Relaxed structures: F-43m YPtSb(110) on Fm-3m CdF2(110)

2 cells of YPtSb(110) on 3 of CdF2(110), with [001] along [1-1-2]; the film is strained by +0.3% and +0.3% in the plane and −0.1% along its normal. The learned potential PET-MAD placed the film on the substrate, for up to three pairs of terminations. DFT then relaxed up to 6 Å on each side of the interface, with the rest of the substrate held and the rest of the film rigid, and the same atoms of each slab alone.

The interface (30 Cd, 60 F, 20 Pt, 20 Sb and 20 Y atoms), relaxed in r2SCAN+rVV10:
150
Lattice="3.8031 5.3784 0 -7.6063 5.3784 0 0 0 53.76" pbc="T T F"
F 0.003 1.417 6.515
F -3.805 3.964 6.509
F -0.002 3.964 6.509
F -3.8 6.795 6.515
F 0.003 6.795 6.515
F -3.805 9.342 6.509
Cd -1.9 2.69 6.706
Cd 1.903 2.69 6.706
Cd -1.9 8.069 6.706
Cd -3.804 5.378 8.356
Cd -0.001 5.378 8.356
Cd 3.802 5.378 8.356
F -5.707 4.059 8.491
F -1.903 4.059 8.491
F 1.9 4.059 8.491
F -5.705 6.697 8.488
F -1.901 6.697 8.488
F 1.902 6.697 8.488
F -0.001 1.342 10.336
F -3.805 4.034 10.336
F -0.002 4.034 10.336
F -3.804 6.721 10.336
F -0.001 6.721 10.336
F -3.805 9.412 10.336
Cd -1.903 2.689 10.372
Cd 1.901 2.689 10.372
Cd -1.903 8.067 10.372
Cd 0 0 12.237
F -1.902 1.345 12.237
F -5.705 4.034 12.237
F -1.902 4.034 12.237
F 1.902 4.034 12.237
Cd -3.803 5.378 12.237
Cd 0 5.378 12.237
F -5.705 6.723 12.237
F -1.902 6.723 12.237
F 0 1.345 14.139
Cd -1.902 2.689 14.139
Cd 1.902 2.689 14.139
F -3.803 4.034 14.139
F 0 4.034 14.139
F -3.803 6.723 14.139
F 0 6.723 14.139
Cd -1.902 8.068 14.139
F -3.803 9.412 14.139
Cd 0 0 16.04
F -1.902 1.345 16.04
F -5.705 4.034 16.04
F -1.902 4.034 16.04
F 1.902 4.034 16.04
Cd -3.803 5.378 16.04
Cd 0 5.378 16.04
F -5.705 6.723 16.04
F -1.902 6.723 16.04
F 0 1.345 17.942
Cd -1.902 2.689 17.942
Cd 1.902 2.689 17.942
F -3.803 4.034 17.942
F 0 4.034 17.942
F -3.803 6.723 17.942
F 0 6.723 17.942
Cd -1.902 8.068 17.942
F -3.803 9.412 17.942
Cd -0.034 0.065 19.816
F 1.953 4.052 19.779
Cd -3.757 5.409 19.818
Cd -0.019 5.35 19.842
F -1.977 9.462 19.814
F -1.868 4.015 19.939
F -5.666 6.711 19.883
F -1.831 6.743 19.882
F 1.757 6.733 19.927
Cd -5.615 8.118 21.621
F -0.127 1.576 21.673
F -3.958 4.2 21.721
Cd -1.924 8.243 21.701
Cd -2.112 2.679 21.785
F 0.386 4.272 21.855
F -3.595 6.828 21.855
F -3.873 9.597 21.884
F -0.217 6.856 22.232
F -1.986 4.254 23.289
F -5.65 6.935 23.438
Cd 0.178 0.354 23.542
F -5.659 4.069 23.798
Cd -0.051 5.215 23.807
Cd -3.739 5.541 23.751
F 1.966 6.675 23.965
F -4.082 9.808 25.226
F -0.578 7.482 25.304
Y -2.123 9.07 25.974
Y 1.503 6.849 26.137
Sb -0.256 3.993 26.309
Sb -4.196 6.61 26.343
Pt 0.709 1.458 26.553
Pt -2.977 4.206 26.567
Y 1.688 2.772 28.636
Sb 3.562 5.395 28.569
Pt 0.759 5.469 28.583
Sb -0.232 8.131 28.637
Pt -3.049 8.15 28.649
Y -2.078 5.479 28.672
Pt 0.716 1.382 30.938
Pt -3.087 4.072 30.938
Sb -0.236 4.073 30.937
Sb -4.039 6.762 30.937
Y 1.668 6.763 30.937
Y -2.135 9.452 30.937
Y 1.668 2.729 33.255
Y -2.135 5.418 33.255
Pt 0.716 5.416 33.256
Sb 3.567 5.417 33.256
Pt -3.087 8.105 33.256
Sb -0.236 8.107 33.256
Pt 0.716 1.382 35.574
Pt -3.087 4.072 35.574
Sb -0.236 4.073 35.574
Sb -4.039 6.762 35.574
Y 1.668 6.763 35.574
Y -2.135 9.452 35.574
Y 1.668 2.729 37.892
Y -2.135 5.418 37.892
Pt 0.716 5.416 37.893
Sb 3.567 5.417 37.892
Pt -3.087 8.105 37.893
Sb -0.236 8.107 37.892
Pt 0.716 1.382 40.211
Pt -3.087 4.072 40.211
Sb -0.236 4.073 40.211
Sb -4.039 6.762 40.211
Y 1.668 6.763 40.211
Y -2.135 9.452 40.211
Y 1.668 2.729 42.529
Y -2.135 5.418 42.529
Pt 0.716 5.416 42.529
Sb 3.567 5.417 42.529
Pt -3.087 8.105 42.529
Sb -0.236 8.107 42.529
Sb -0.245 4.059 44.833
Sb -4.048 6.748 44.833
Y 1.682 6.785 44.839
Y -2.122 9.474 44.839
Pt 0.735 1.414 44.86
Pt -3.068 4.104 44.86
Pt 0.738 5.44 46.959
Pt -3.065 8.129 46.959
Y 1.669 2.726 47.151
Y -2.134 5.415 47.151
Sb 3.568 5.415 47.256
Sb -0.236 8.104 47.256

The strained slab of F-43m YPtSb(110) alone (20 Pt, 20 Sb and 20 Y atoms), relaxed in r2SCAN+rVV10:
60
Lattice="3.8031 5.3784 0 -7.6063 5.3784 0 0 0 34.56" pbc="T T F"
Sb -0.256 4.096 6.731
Sb -4.059 6.785 6.731
Y 1.637 6.773 6.874
Y -2.166 9.462 6.874
Pt 0.678 1.383 7.079
Pt -3.125 4.072 7.079
Y 1.647 2.753 9.154
Y -2.156 5.442 9.154
Sb 3.518 5.399 9.168
Pt 0.723 5.481 9.183
Sb -0.285 8.089 9.168
Pt -3.08 8.17 9.183
Pt 0.69 1.398 11.486
Pt -3.113 4.087 11.486
Sb -0.262 4.088 11.486
Sb -4.065 6.777 11.486
Y 1.642 6.779 11.486
Y -2.162 9.468 11.486
Y 1.642 2.745 13.804
Y -2.162 5.434 13.804
Pt 0.69 5.432 13.805
Sb 3.541 5.433 13.805
Pt -3.113 8.121 13.805
Sb -0.262 8.122 13.805
Pt 0.69 1.398 16.123
Pt -3.113 4.087 16.123
Sb -0.262 4.088 16.123
Sb -4.065 6.777 16.123
Y 1.642 6.779 16.123
Y -2.162 9.468 16.123
Y 1.642 2.745 18.441
Y -2.162 5.434 18.441
Pt 0.69 5.432 18.442
Sb 3.541 5.433 18.441
Pt -3.113 8.121 18.442
Sb -0.262 8.122 18.441
Pt 0.69 1.398 20.76
Pt -3.113 4.087 20.76
Sb -0.262 4.088 20.76
Sb -4.065 6.777 20.76
Y 1.642 6.779 20.759
Y -2.162 9.468 20.759
Y 1.642 2.745 23.078
Y -2.162 5.434 23.078
Pt 0.69 5.432 23.078
Sb 3.541 5.433 23.078
Pt -3.113 8.121 23.078
Sb -0.262 8.122 23.078
Pt 0.709 1.43 25.409
Pt -3.094 4.119 25.409
Sb -0.271 4.074 25.382
Sb -4.074 6.763 25.382
Y 1.656 6.801 25.388
Y -2.147 9.49 25.388
Pt 0.712 5.455 27.509
Pt -3.091 8.145 27.509
Y 1.644 2.741 27.7
Y -2.16 5.431 27.7
Sb 3.541 5.43 27.805
Sb -0.262 8.12 27.805
